Relaxed structures from a DFT study of Mo on Si's site at the Si core of the basal 90° Shockley partial in SiC (P63mc)

They can include metastable forms and reference structures, such as a clean host or a free molecule. Learned potentials proposed many of the starting structures, and made any amorphous part.

The defect in the dipole's cell (C448MoSi447, charge +1, net moment 1 μB), relaxed in r2SCAN:
896
Lattice="19.5527 -20.1928 -1.5565 17.7566 20.1928 1.5522 0 0 12.3107" pbc="T T T"
Si 8.975 -2.386 -0.185
C 8.89 -5.505 -0.063
C 17.581 -17.965 -0.013
Si 19.374 -17.341 -0.009
C 19.455 -15.449 -0.01
Si 15.94 -14.795 -0.011
Si 21.244 -14.823 -0.011
C 15.969 -12.906 -0.011
C 21.283 -12.92 -0.013
Si 14.205 -12.276 -0.011
Si 19.512 -12.288 -0.012
Si 24.853 -12.31 -0.02
C 14.204 -10.403 -0.012
C 19.52 -10.395 -0.011
C 24.866 -10.395 -0.015
Si 12.428 -9.791 -0.014
Si 17.741 -9.766 -0.011
Si 23.083 -9.755 -0.012
Si 28.435 -9.763 -0.017
C 12.411 -7.918 -0.019
C 17.719 -7.873 -0.01
C 23.077 -7.841 -0.01
C 28.446 -7.827 -0.01
Si 8.883 -7.353 -0.035
Si 14.169 -7.284 -0.012
Si 19.487 -7.241 -0.009
Si 24.857 -7.2 -0.009
Si 30.246 -7.218 -0.013
C 14.128 -5.407 -0.009
C 19.433 -5.35 -0.008
C 24.827 -5.277 -0.006
C 30.278 -5.303 -0.013
Si 10.644 -4.887 -0.019
Si 5.412 -4.812 -0.021
Si 15.871 -4.749 -0.006
Si 21.195 -4.706 -0.008
Si 32.102 -4.699 -0.008
Si 26.612 -4.632 0.035
C 10.653 -3.056 -0.009
C 5.494 -2.926 -0.019
C 15.77 -2.857 0.001
C 21.078 -2.809 -0.01
C 32.2 -2.792 -0.007
Si 13.985 -2.254 0.003
Si 3.795 -2.238 0.01
Si 19.254 -2.196 -0.005
Si 24.584 -2.097 0.02
Si 30.434 -2.118 -0.014
C 13.781 -0.366 0.027
C 19.047 -0.311 -0.002
C 36.017 -0.304 -0.005
C 4.058 -0.345 0.071
Si 5.935 0.244 0.122
Si 11.988 0.229 0.07
C 26.521 -2.66 0.18
Si 27.156 0.553 0.394
Si 9.405 0.204 1.201
C 8.074 -3.028 1.362
Si 25.052 0.534 1.411
C 8.966 2.096 1.413
C 20.234 -17.979 1.533
C 22.12 -15.464 1.529
C 16.806 -15.433 1.527
Si 23.92 -14.85 1.521
Si 18.585 -14.808 1.527
C 13.325 -12.884 1.528
C 18.623 -12.912 1.527
C 23.954 -12.937 1.521
Si 16.856 -12.282 1.527
Si 22.178 -12.295 1.525
C 11.548 -10.412 1.527
C 16.859 -10.399 1.527
C 22.191 -10.392 1.526
C 27.54 -10.406 1.521
Si 9.772 -9.808 1.524
Si 15.083 -9.777 1.527
Si 20.407 -9.762 1.528
Si 25.761 -9.755 1.524
C 9.765 -7.944 1.511
C 15.062 -7.894 1.526
C 20.391 -7.861 1.529
C 25.763 -7.827 1.528
Si 11.529 -7.326 1.526
Si 16.822 -7.257 1.529
Si 22.165 -7.226 1.53
Si 27.55 -7.19 1.533
C 6.259 -5.456 1.516
C 11.508 -5.465 1.529
C 16.77 -5.372 1.532
C 22.116 -5.329 1.531
C 27.56 -5.258 1.544
Si 8.031 -4.877 1.457
Si 13.24 -4.788 1.529
Si 18.522 -4.726 1.532
Si 23.885 -4.674 1.537
Si 29.395 -4.659 1.532
C 2.895 -2.871 1.541
C 13.166 -2.897 1.541
C 18.407 -2.833 1.535
C 23.758 -2.778 1.544
C 29.469 -2.758 1.533
Si 6.375 -2.358 1.526
Si 11.395 -2.311 1.526
Si 16.603 -2.216 1.542
Si 21.917 -2.171 1.538
Si 33.142 -2.175 1.534
C 21.677 -0.29 1.535
C 33.368 -0.282 1.503
Si 19.877 0.332 1.543
Si 35.171 0.337 1.526
Si 29.936 0.398 1.527
C 14.378 2.178 1.55
C 19.717 2.222 1.543
Si 5.183 2.797 1.544
Si 10.751 2.757 1.515
Si 16.148 2.822 1.546
Si 21.458 2.87 1.543
Si 31.862 2.894 1.545
C 5.249 4.699 1.535
C 10.687 4.661 1.53
C 16.065 4.713 1.543
C 21.392 4.752 1.547
C 31.921 4.778 1.544
Si 7.056 5.308 1.508
Si 12.468 5.315 1.539
Si 17.834 5.356 1.543
Si 28.425 5.458 1.549
C 7.078 7.232 1.526
C 12.443 7.227 1.54
C 17.797 7.251 1.543
C 23.117 7.284 1.548
C 28.425 7.32 1.543
Si 10.655 7.852 1.537
Si 16.013 7.869 1.543
Si 21.34 7.889 1.545
Si 26.65 7.916 1.549
C 10.659 9.773 1.541
C 16.009 9.764 1.544
C 21.329 9.766 1.543
C 26.643 9.775 1.539
Si 14.232 10.399 1.543
Si 19.559 10.396 1.543
Si 24.867 10.384 1.54
C 14.256 12.306 1.547
C 19.574 12.287 1.544
C 24.867 12.25 1.535
Si 16.046 12.927 1.546
Si 21.35 12.899 1.542
C 16.103 14.822 1.549
C 21.393 14.78 1.543
Si 17.9 15.449 1.549
C 11.154 -0.421 1.592
C 1.349 -0.316 1.551
C 16.386 -0.331 1.559
Si 3.156 0.303 1.568
Si 14.564 0.285 1.583
C 3.355 2.195 1.551
C 30.084 2.286 1.559
C 24.908 2.384 1.552
Si 26.659 2.997 1.609
C 26.662 4.847 1.574
Si 23.141 5.408 1.554
C 18.014 17.345 1.556
Si 16.27 17.994 1.553
Si 27.686 -2.073 1.658
C 28.158 -0.228 1.74
C 6.747 -0.522 1.758
C 8.278 -0.527 2.472
Si 8.809 -2.357 2.906
Si 8.883 -7.34 3.046
C 8.879 -5.48 3.02
Si 10.618 -4.832 3.049
Si 24.674 -2.116 3.05
C 24.401 -0.237 3.005
C 30.824 -0.25 3.017
Si 7.941 2.719 2.971
C 7.954 4.643 3.026
C 17.577 -17.964 3.066
Si 19.37 -17.34 3.069
C 19.453 -15.448 3.067
Si 15.95 -14.782 3.067
Si 21.242 -14.822 3.066
C 15.976 -12.898 3.067
C 21.282 -12.919 3.064
Si 14.208 -12.277 3.069
Si 19.511 -12.288 3.066
Si 24.855 -12.311 3.057
C 14.206 -10.406 3.067
C 19.519 -10.395 3.067
C 24.867 -10.396 3.063
Si 12.431 -9.796 3.065
Si 17.74 -9.767 3.067
Si 23.084 -9.756 3.065
Si 28.435 -9.761 3.063
C 12.417 -7.928 3.06
C 17.718 -7.875 3.068
C 23.077 -7.842 3.067
C 28.444 -7.827 3.072
Si 14.171 -7.285 3.063
Si 19.486 -7.243 3.068
Si 24.858 -7.199 3.068
Si 30.24 -7.21 3.075
C 14.131 -5.408 3.064
C 19.432 -5.352 3.071
C 24.832 -5.284 3.068
C 30.268 -5.29 3.083
Si 5.413 -4.818 3.065
Si 15.87 -4.747 3.071
Si 21.193 -4.708 3.071
Si 32.098 -4.701 3.074
Si 26.622 -4.62 3.079
C 5.5 -2.94 3.072
C 10.575 -2.937 3.056
C 15.766 -2.854 3.078
C 21.07 -2.816 3.074
C 32.195 -2.805 3.079
C 26.573 -2.687 3.091
Si 3.791 -2.247 3.08
Si 13.976 -2.248 3.085
Si 19.252 -2.198 3.076
Si 30.431 -2.112 3.075
C 13.695 -0.366 3.14
C 3.975 -0.349 3.11
C 19.037 -0.315 3.075
C 36.007 -0.302 3.076
Si 5.768 0.241 3.146
Si 0.511 0.322 3.094
Si 17.237 0.312 3.087
Si 22.539 0.364 3.052
Si 32.571 0.362 3.053
C 6.069 2.132 3.067
C 11.659 2.12 3.086
C 17.065 2.205 3.082
C 22.349 2.248 3.082
C 32.712 2.254 3.077
Si 2.49 2.832 3.093
Si 13.449 2.782 3.089
Si 18.817 2.846 3.08
Si 24.064 2.932 3.104
Si 34.489 2.871 3.077
Si 29.279 3.001 3.095
C 13.375 4.681 3.08
C 18.737 4.731 3.081
C 24.028 4.801 3.101
C 29.299 4.85 3.083
Si 9.758 5.279 3.064
Si 15.154 5.335 3.082
Si 20.495 5.376 3.084
Si 25.779 5.447 3.109
Si 31.071 5.436 3.082
C 9.758 7.209 3.075
C 15.122 7.238 3.082
C 20.462 7.263 3.083
C 25.768 7.311 3.091
Si 7.978 7.863 3.069
Si 13.334 7.858 3.081
Si 18.682 7.879 3.082
Si 23.992 7.906 3.087
Si 29.31 7.918 3.083
C 13.334 9.765 3.083
C 18.673 9.765 3.082
C 23.984 9.77 3.08
Si 11.557 10.414 3.082
Si 16.901 10.398 3.082
Si 22.212 10.391 3.081
C 11.575 12.338 3.087
C 16.922 12.296 3.084
C 22.219 12.27 3.08
Si 13.374 12.945 3.085
Si 18.704 12.917 3.084
Si 23.992 12.869 3.074
C 13.423 14.846 3.088
C 18.759 14.807 3.087
Si 20.545 15.427 3.085
Si 15.235 15.464 3.089
C 15.345 17.363 3.092
Si 18.92 17.979 3.095
Si 11.817 0.22 3.187
C 27.525 2.381 3.152
Si 27.877 0.575 3.454
Si 8.34 0.214 4.293
C 8.059 -3.007 4.496
Si 29.977 0.54 4.475
C 8.795 2.082 4.503
C 20.233 -17.978 4.607
Si 22.04 -17.358 4.61
C 22.12 -15.463 4.603
C 16.804 -15.435 4.606
Si 18.585 -14.809 4.607
Si 23.92 -14.848 4.596
C 13.322 -12.891 4.607
C 18.622 -12.913 4.606
C 23.953 -12.936 4.596
Si 16.856 -12.282 4.607
Si 22.178 -12.295 4.602
C 11.549 -10.412 4.604
C 16.859 -10.398 4.607
C 22.191 -10.393 4.604
C 27.54 -10.407 4.598
Si 9.773 -9.809 4.599
Si 15.083 -9.776 4.605
Si 20.408 -9.761 4.605
Si 25.761 -9.754 4.602
C 9.765 -7.946 4.584
C 15.061 -7.892 4.604
C 20.392 -7.859 4.607
C 25.762 -7.827 4.607
Si 11.528 -7.323 4.59
Si 16.821 -7.257 4.606
Si 22.167 -7.223 4.607
Si 27.546 -7.181 4.611
C 6.26 -5.463 4.597
C 11.507 -5.459 4.582
C 16.769 -5.372 4.609
C 22.124 -5.324 4.608
C 27.538 -5.244 4.623
Si 8.022 -4.868 4.556
Si 13.246 -4.799 4.603
Si 18.521 -4.727 4.61
Si 23.899 -4.668 4.606
Si 29.345 -4.608 4.608
C 2.898 -2.865 4.621
C 13.18 -2.919 4.613
C 18.404 -2.834 4.613
C 23.805 -2.765 4.6
C 29.344 -2.631 4.605
Si 11.414 -2.364 4.626
Si 6.379 -2.299 4.609
Si 16.604 -2.217 4.617
Si 21.939 -2.171 4.603
Si 33.142 -2.176 4.609
C 1.365 -0.317 4.641
C 16.399 -0.331 4.624
C 21.685 -0.292 4.581
C 33.367 -0.283 4.607
Si 14.589 0.287 4.64
Si 19.881 0.33 4.602
Si 35.167 0.338 4.617
Si 25.112 0.392 4.601
C 3.369 2.19 4.635
C 14.394 2.18 4.623
C 19.715 2.221 4.617
C 24.955 2.287 4.634
C 30.141 2.389 4.623
Si 10.681 2.684 4.598
Si 5.203 2.783 4.628
Si 16.156 2.825 4.621
Si 21.455 2.868 4.618
Si 31.894 2.937 4.619
C 10.653 4.62 4.61
C 5.256 4.689 4.615
C 16.069 4.714 4.62
C 21.39 4.752 4.622
C 31.94 4.807 4.619
Si 7.064 5.295 4.587
Si 12.45 5.295 4.616
Si 17.836 5.358 4.62
Si 23.137 5.419 4.628
Si 28.425 5.448 4.633
C 7.08 7.224 4.604
C 12.435 7.216 4.618
C 17.799 7.252 4.621
C 23.114 7.291 4.625
C 28.425 7.314 4.624
Si 10.653 7.853 4.614
Si 16.014 7.87 4.62
Si 21.338 7.892 4.622
Si 26.651 7.915 4.627
C 10.658 9.773 4.618
C 16.009 9.764 4.621
C 21.328 9.767 4.62
C 26.643 9.773 4.617
Si 14.233 10.401 4.621
Si 19.558 10.397 4.621
Si 24.869 10.385 4.618
C 14.256 12.309 4.623
C 19.574 12.286 4.622
C 24.868 12.254 4.612
Si 16.047 12.928 4.623
Si 21.349 12.898 4.62
C 16.103 14.823 4.626
C 21.392 14.779 4.621
Si 17.9 15.45 4.627
C 18.014 17.349 4.633
Si 16.267 17.994 4.631
Si 27.386 -2.059 4.675
C 6.595 -0.402 4.688
Si 3.184 0.299 4.667
Si 26.665 2.978 4.679
C 26.66 4.835 4.651
C 11.023 -0.534 4.836
C 26.891 -0.23 4.799
C 9.482 -0.555 5.513
Si 8.975 -2.386 5.971
C 17.581 -17.965 6.142
Si 19.374 -17.341 6.146
C 19.455 -15.449 6.145
Si 15.94 -14.796 6.145
Si 21.244 -14.823 6.144
C 15.969 -12.906 6.144
C 21.284 -12.92 6.142
Si 14.205 -12.276 6.144
Si 19.512 -12.288 6.144
Si 24.853 -12.31 6.135
C 14.203 -10.404 6.143
C 19.52 -10.395 6.144
C 24.866 -10.396 6.14
Si 12.428 -9.791 6.142
Si 17.741 -9.766 6.145
Si 23.083 -9.756 6.143
Si 28.435 -9.763 6.138
C 12.411 -7.918 6.137
C 17.719 -7.874 6.145
C 23.076 -7.843 6.146
C 28.445 -7.83 6.145
Si 8.883 -7.353 6.12
Si 14.169 -7.284 6.143
Si 19.487 -7.242 6.146
Si 24.857 -7.199 6.146
Si 30.24 -7.21 6.136
C 8.89 -5.505 6.092
C 14.128 -5.407 6.147
C 19.433 -5.351 6.147
C 30.267 -5.291 6.132
Si 10.644 -4.887 6.136
Si 5.412 -4.812 6.134
Si 15.871 -4.749 6.149
Si 21.195 -4.707 6.145
Si 32.092 -4.693 6.142
C 10.653 -3.056 6.146
C 5.494 -2.926 6.136
C 21.076 -2.811 6.142
C 32.176 -2.786 6.137
Si 19.255 -2.197 6.149
Si 30.394 -2.11 6.121
C 24.227 -0.259 6.104
C 36.017 -0.304 6.15
C 30.648 -0.219 6.079
Si 22.48 0.354 6.129
Si 32.506 0.372 6.125
C 11.686 2.121 6.141
Si 7.952 2.723 6.09
C 7.957 4.646 6.125
Si 9.758 5.282 6.144
Si 7.978 7.862 6.146
C 24.829 -5.283 6.151
Si 26.619 -4.621 6.179
C 15.77 -2.858 6.156
C 26.566 -2.686 6.236
Si 13.985 -2.254 6.158
Si 3.796 -2.238 6.166
Si 24.634 -2.111 6.164
C 13.781 -0.367 6.183
C 4.058 -0.345 6.226
C 19.047 -0.312 6.152
Si 11.988 0.229 6.226
Si 0.505 0.323 6.167
Si 17.232 0.312 6.165
C 6.1 2.141 6.183
C 17.063 2.204 6.162
C 22.34 2.248 6.152
C 32.7 2.255 6.156
C 27.512 2.356 6.23
Si 13.461 2.794 6.153
Si 18.817 2.843 6.158
Si 24.058 2.938 6.155
Si 29.268 2.948 6.177
Si 34.485 2.868 6.158
C 13.38 4.688 6.155
C 18.737 4.73 6.159
C 24.025 4.804 6.16
C 29.292 4.818 6.17
Si 15.157 5.338 6.157
Si 20.496 5.375 6.161
Si 25.779 5.444 6.183
Si 31.063 5.425 6.16
C 9.758 7.211 6.151
C 15.123 7.24 6.158
C 20.462 7.263 6.161
C 25.768 7.308 6.169
Si 13.334 7.858 6.156
Si 18.682 7.879 6.16
Si 23.993 7.905 6.163
Si 29.31 7.919 6.161
C 13.335 9.764 6.157
C 18.673 9.765 6.16
C 23.984 9.77 6.157
Si 11.558 10.411 6.158
Si 16.901 10.398 6.16
Si 22.212 10.391 6.159
C 11.578 12.331 6.161
C 16.923 12.296 6.162
C 22.219 12.269 6.158
Si 13.375 12.944 6.163
Si 18.704 12.918 6.161
Si 23.993 12.866 6.153
C 13.425 14.845 6.166
C 18.76 14.808 6.164
Si 20.545 15.43 6.163
Si 15.235 15.464 6.165
C 15.345 17.363 6.169
Si 18.923 17.98 6.174
Si 5.935 0.244 6.278
Si 27.163 0.545 6.525
Si 9.405 0.204 7.356
C 8.074 -3.028 7.518
Si 8.031 -4.877 7.613
Si 25.068 0.541 7.557
C 8.966 2.096 7.568
C 20.234 -17.979 7.688
C 22.12 -15.465 7.684
C 16.806 -15.434 7.683
Si 23.92 -14.85 7.677
Si 18.585 -14.808 7.683
C 13.324 -12.887 7.684
C 18.623 -12.912 7.682
C 23.954 -12.937 7.676
Si 16.856 -12.282 7.682
Si 22.178 -12.295 7.68
C 11.548 -10.413 7.682
C 16.859 -10.399 7.682
C 22.191 -10.393 7.682
C 27.541 -10.406 7.677
Si 9.772 -9.808 7.679
Si 15.083 -9.777 7.682
Si 20.407 -9.762 7.683
Si 25.761 -9.756 7.679
C 9.765 -7.944 7.667
C 15.062 -7.895 7.681
C 20.39 -7.862 7.685
C 25.763 -7.83 7.684
Si 11.529 -7.326 7.681
Si 16.822 -7.257 7.684
Si 22.164 -7.227 7.684
Si 27.551 -7.193 7.687
C 6.259 -5.456 7.671
C 11.508 -5.465 7.684
C 16.77 -5.372 7.687
C 22.115 -5.33 7.686
C 27.561 -5.266 7.697
Si 13.24 -4.788 7.685
Si 18.522 -4.727 7.686
Si 23.884 -4.677 7.684
Si 29.396 -4.662 7.685
C 2.895 -2.871 7.696
C 13.166 -2.897 7.697
C 18.407 -2.833 7.689
C 23.758 -2.78 7.682
C 29.473 -2.762 7.688
Si 6.375 -2.358 7.681
Si 11.395 -2.311 7.681
Si 16.603 -2.216 7.696
Si 21.919 -2.172 7.683
Si 33.143 -2.176 7.673
Si 27.688 -2.08 7.715
C 11.154 -0.421 7.747
C 1.349 -0.316 7.706
C 16.386 -0.331 7.713
C 21.68 -0.291 7.682
C 33.366 -0.282 7.656
Si 3.156 0.303 7.723
Si 14.564 0.285 7.738
Si 19.88 0.331 7.694
Si 35.17 0.337 7.68
Si 29.934 0.396 7.676
C 3.355 2.195 7.706
C 14.378 2.178 7.705
C 19.718 2.222 7.697
C 30.083 2.285 7.715
C 24.904 2.389 7.709
Si 5.183 2.797 7.699
Si 10.75 2.757 7.67
Si 16.148 2.822 7.701
Si 21.459 2.87 7.693
Si 31.861 2.894 7.7
C 5.249 4.699 7.69
C 10.687 4.66 7.686
C 16.065 4.713 7.698
C 21.392 4.752 7.7
C 26.663 4.843 7.733
C 31.92 4.777 7.699
Si 7.056 5.308 7.663
Si 12.468 5.315 7.694
Si 17.834 5.356 7.698
Si 23.141 5.409 7.706
Si 28.425 5.456 7.705
C 7.078 7.232 7.681
C 12.443 7.226 7.696
C 17.797 7.251 7.698
C 23.117 7.285 7.702
C 28.425 7.319 7.699
Si 10.655 7.852 7.692
Si 16.013 7.869 7.698
Si 21.34 7.889 7.7
Si 26.65 7.916 7.705
C 10.659 9.772 7.696
C 16.009 9.764 7.699
C 21.329 9.766 7.698
C 26.644 9.775 7.694
Si 14.232 10.399 7.698
Si 19.559 10.396 7.699
Si 24.867 10.383 7.696
C 24.867 12.25 7.69
C 14.257 12.306 7.7
C 19.575 12.286 7.7
Si 16.047 12.927 7.7
Si 21.35 12.899 7.697
C 16.104 14.822 7.702
C 21.393 14.78 7.698
Si 17.901 15.449 7.703
C 18.015 17.345 7.709
Si 16.27 17.994 7.705
Si 26.657 2.99 7.76
C 6.747 -0.522 7.913
C 28.159 -0.236 7.884
C 8.278 -0.527 8.627
C 26.528 -2.692 9.144
Si 8.809 -2.357 9.061
Si 7.941 2.719 9.127
C 17.577 -17.965 9.221
Si 19.37 -17.341 9.225
C 19.453 -15.448 9.222
Si 15.949 -14.784 9.223
Si 21.242 -14.822 9.221
C 15.975 -12.9 9.223
C 21.282 -12.919 9.22
Si 14.207 -12.279 9.224
Si 19.51 -12.288 9.221
Si 24.855 -12.312 9.213
C 14.206 -10.407 9.222
C 19.519 -10.396 9.222
C 24.867 -10.396 9.219
Si 12.431 -9.796 9.22
Si 17.74 -9.768 9.222
Si 23.083 -9.758 9.221
Si 28.435 -9.763 9.219
C 12.417 -7.928 9.215
C 17.718 -7.875 9.223
C 23.075 -7.844 9.223
C 28.446 -7.827 9.228
Si 8.883 -7.34 9.201
Si 14.172 -7.285 9.219
Si 19.486 -7.243 9.223
Si 24.855 -7.205 9.222
Si 30.247 -7.219 9.225
C 8.879 -5.481 9.175
C 14.131 -5.408 9.22
C 19.431 -5.352 9.226
C 24.825 -5.29 9.224
C 30.282 -5.306 9.228
Si 5.413 -4.818 9.22
Si 10.618 -4.832 9.205
Si 15.871 -4.747 9.226
Si 21.192 -4.708 9.224
Si 32.11 -4.706 9.224
Si 26.608 -4.643 9.213
C 5.5 -2.94 9.228
C 10.575 -2.937 9.211
C 15.767 -2.854 9.233
C 21.071 -2.815 9.224
C 32.223 -2.811 9.222
Si 3.79 -2.247 9.236
Si 13.976 -2.248 9.241
Si 19.252 -2.198 9.229
Si 24.631 -2.104 9.189
Si 30.476 -2.121 9.206
C 19.037 -0.314 9.227
C 30.821 -0.253 9.173
C 36.007 -0.303 9.23
C 24.388 -0.23 9.153
Si 0.51 0.322 9.248
Si 17.237 0.312 9.24
Si 22.527 0.368 9.2
Si 32.572 0.361 9.208
C 6.069 2.132 9.222
C 11.66 2.12 9.241
C 17.065 2.205 9.237
C 22.343 2.251 9.236
C 32.711 2.252 9.232
Si 2.49 2.831 9.248
Si 13.449 2.782 9.245
Si 18.817 2.846 9.234
Si 34.489 2.871 9.232
C 7.954 4.643 9.181
C 13.375 4.681 9.236
C 18.737 4.731 9.236
C 29.297 4.843 9.24
Si 9.758 5.279 9.22
Si 15.155 5.335 9.237
Si 20.495 5.377 9.238
Si 31.069 5.433 9.238
C 9.758 7.209 9.23
C 15.122 7.238 9.237
C 20.462 7.263 9.238
C 25.768 7.31 9.247
Si 7.979 7.862 9.224
Si 13.334 7.858 9.236
Si 18.682 7.879 9.237
Si 23.992 7.905 9.242
Si 29.309 7.918 9.238
C 13.334 9.765 9.237
C 18.673 9.765 9.237
C 23.983 9.77 9.235
Si 11.557 10.414 9.234
Si 16.901 10.398 9.237
Si 22.212 10.391 9.236
C 11.575 12.337 9.236
C 16.922 12.296 9.239
C 22.219 12.27 9.236
Si 13.375 12.945 9.236
Si 18.704 12.917 9.239
Si 23.992 12.869 9.229
C 13.423 14.846 9.235
C 18.759 14.807 9.241
Si 20.545 15.427 9.24
Si 15.235 15.464 9.24
C 15.346 17.363 9.239
Si 18.92 17.979 9.249
C 13.696 -0.366 9.295
C 3.975 -0.349 9.265
Si 5.768 0.241 9.301
Si 11.817 0.22 9.342
C 27.523 2.363 9.312
Si 24.056 2.942 9.253
Si 29.277 2.993 9.251
C 24.024 4.806 9.256
Si 25.778 5.447 9.264
Si 27.872 0.546 9.603
Si 8.34 0.214 10.448
Si 29.973 0.524 10.637
C 9.766 -7.946 10.739
Si 11.528 -7.323 10.745
C 11.507 -5.459 10.737
Si 8.022 -4.868 10.711
C 8.059 -3.007 10.651
C 21.679 -0.289 10.735
C 8.795 2.082 10.658
Si 7.064 5.295 10.743
C 20.233 -17.978 10.762
Si 22.04 -17.358 10.766
C 22.119 -15.463 10.759
C 16.804 -15.436 10.762
Si 18.584 -14.81 10.762
Si 23.92 -14.848 10.752
C 13.321 -12.892 10.762
C 18.622 -12.913 10.761
C 23.953 -12.936 10.752
Si 16.856 -12.282 10.762
Si 22.178 -12.295 10.758
C 11.549 -10.413 10.759
C 16.859 -10.399 10.762
C 22.191 -10.392 10.76
C 27.54 -10.407 10.754
Si 9.773 -9.809 10.754
Si 15.083 -9.776 10.76
Si 20.408 -9.761 10.761
Si 25.762 -9.755 10.758
C 15.061 -7.892 10.76
C 20.392 -7.859 10.762
C 25.764 -7.823 10.762
Si 16.821 -7.257 10.762
Si 22.166 -7.224 10.762
Si 27.549 -7.183 10.766
C 6.259 -5.463 10.752
C 16.769 -5.372 10.764
C 22.122 -5.323 10.763
C 27.546 -5.212 10.775
Si 13.246 -4.799 10.759
Si 18.521 -4.726 10.765
Si 23.894 -4.669 10.76
Si 29.394 -4.641 10.761
C 2.897 -2.865 10.776
C 13.18 -2.919 10.768
C 18.406 -2.833 10.768
C 23.798 -2.763 10.753
C 29.487 -2.707 10.751
Si 11.414 -2.364 10.781
Si 6.379 -2.299 10.764
Si 16.604 -2.217 10.772
Si 21.927 -2.169 10.757
Si 33.152 -2.178 10.763
Mo 27.456 -2.103 10.825
C 6.595 -0.402 10.843
C 1.364 -0.317 10.796
C 16.4 -0.331 10.779
C 33.367 -0.285 10.762
Si 3.184 0.298 10.822
Si 14.59 0.287 10.796
Si 19.875 0.331 10.757
Si 35.168 0.337 10.772
Si 25.05 0.422 10.758
C 3.369 2.19 10.79
C 14.394 2.18 10.778
C 19.712 2.222 10.772
C 24.937 2.303 10.789
C 30.137 2.376 10.779
Si 10.681 2.684 10.754
Si 5.203 2.783 10.783
Si 16.156 2.825 10.776
Si 21.451 2.871 10.773
Si 31.892 2.932 10.774
Si 26.659 2.972 10.834
C 10.654 4.62 10.765
C 5.256 4.689 10.77
C 16.069 4.714 10.775
C 21.388 4.753 10.777
C 26.659 4.829 10.806
C 31.938 4.803 10.775
Si 12.451 5.295 10.771
Si 17.837 5.358 10.775
Si 23.134 5.421 10.784
Si 28.423 5.446 10.788
C 7.08 7.224 10.759
C 12.435 7.216 10.773
C 17.799 7.252 10.776
C 23.113 7.292 10.78
C 28.424 7.312 10.779
Si 10.653 7.853 10.769
Si 16.014 7.87 10.775
Si 21.337 7.892 10.778
Si 26.65 7.915 10.782
C 10.659 9.773 10.773
C 16.009 9.764 10.776
C 21.328 9.768 10.776
C 26.643 9.773 10.772
Si 14.233 10.401 10.775
Si 19.558 10.397 10.776
Si 24.869 10.385 10.773
C 14.256 12.309 10.777
C 19.573 12.286 10.777
C 24.868 12.254 10.767
Si 16.046 12.928 10.778
Si 21.349 12.898 10.775
C 16.103 14.823 10.779
C 21.392 14.779 10.777
Si 17.9 15.45 10.781
C 18.013 17.349 10.787
Si 16.267 17.994 10.783
C 11.023 -0.534 10.991
C 26.803 -0.195 10.96
C 9.482 -0.555 11.668
C 30.651 -0.227 12.24
Si 7.953 2.723 12.246
C 24.202 -0.251 12.266
Si 0.506 0.323 12.323
Si 17.231 0.312 12.322
Si 22.458 0.36 12.289
Si 32.511 0.37 12.282
C 6.1 2.141 12.339
C 11.686 2.121 12.297
C 17.062 2.204 12.318
C 22.334 2.251 12.31
C 32.7 2.253 12.311
Si 13.462 2.794 12.308
Si 18.817 2.843 12.315
Si 24.051 2.944 12.314
Si 29.27 2.946 12.333
Si 34.485 2.867 12.314
C 7.957 4.647 12.281
C 13.38 4.688 12.311
C 18.737 4.73 12.315
C 24.022 4.807 12.318
C 29.291 4.815 12.324
Si 9.758 5.282 12.299
Si 15.158 5.338 12.312
Si 20.495 5.376 12.317
Si 25.778 5.445 12.337
Si 31.063 5.424 12.316
C 9.759 7.212 12.307
C 15.124 7.24 12.313
C 20.462 7.263 12.317
C 25.768 7.309 12.323
Si 7.978 7.862 12.301
Si 13.335 7.857 12.311
Si 18.682 7.879 12.316
Si 23.992 7.905 12.319
Si 29.309 7.919 12.315
C 13.336 9.763 12.313
C 18.673 9.765 12.315
C 23.984 9.77 12.313
Si 11.559 10.41 12.313
Si 16.9 10.398 12.315
Si 22.211 10.391 12.314
C 11.58 12.328 12.317
C 16.922 12.297 12.317
C 22.219 12.27 12.313
Si 13.377 12.943 12.318
Si 18.704 12.918 12.317
Si 23.993 12.866 12.308
C 13.428 14.844 12.322
C 18.759 14.808 12.319
Si 20.545 15.43 12.318
Si 15.238 15.463 12.321
C 15.351 17.362 12.324
Si 18.921 17.98 12.33
C 27.512 2.353 12.386
